Relaxed structures from a DFT study of cleavage through a sheet of Ir on Cu sites in the (111) plane of Cu (Fm-3m); 4.52 Ir per nm² or 1 per 4 primitive cells of the plane, neutral cell, cut between atomic planes 2.06 Å apart

They can include metastable forms, forms that only their symmetry keeps from distorting, and reference structures, such as a clean host or a free molecule. Many lattices were held, and may come from another functional. Learned potentials proposed many of the starting structures, and made any amorphous part.

A slab (27 Cu and 1 Ir atoms), relaxed in r2SCAN with the first 4 atoms held:
28
Lattice="5.0534 0 0 2.5267 4.3764 0 0 0 24.9" pbc="T T F"
Cu 1.263 0.728 12.439
Cu 3.79 0.728 12.439
Cu 2.526 2.916 12.439
Cu 5.053 2.916 12.439
Cu 1.263 0.728 6.294
Cu 3.79 0.729 6.292
Cu 2.527 2.915 6.292
Cu 5.052 2.915 6.292
Cu 2.526 1.457 8.337
Cu 5.053 1.457 8.337
Cu 3.79 3.645 8.337
Cu 6.316 3.645 8.337
Cu 1.263 2.187 10.387
Cu 3.79 2.186 10.386
Cu 2.526 4.375 10.387
Cu 5.053 4.375 10.387
Cu 2.531 1.46 14.499
Cu 5.048 1.46 14.499
Cu 3.79 3.64 14.499
Cu 6.316 3.645 14.501
Cu 6.316 2.199 16.546
Cu 5.064 4.368 16.546
Cu 7.569 4.368 16.546
Cu 3.79 2.186 16.587
Ir 1.263 0.728 18.586
Cu 3.79 0.718 18.683
Cu 2.518 2.921 18.683
Cu 5.061 2.921 18.683

A periodic cell of the crystal with a sheet of the guest (Cu27Ir), relaxed in r2SCAN with its height free:
{"group": "R-3m", "cell": {"a": 5.053, "c": 43.552}, "sites": [["Cu", "6c", 0, 0, 0.1429], ["Cu", "6c", 0, 0, 0.2853], ["Cu", "6c", 0, 0, 0.4291], ["Cu", "9e", 0, 0.5, 0], ["Cu", "18h", 0.0001, 0.5001, 0.857], ["Cu", "18h", 0.0006, 0.5003, 0.429], ["Cu", "18h", 0.002, 0.501, 0.2849], ["Ir", "3a", 0, 0, 0]]}
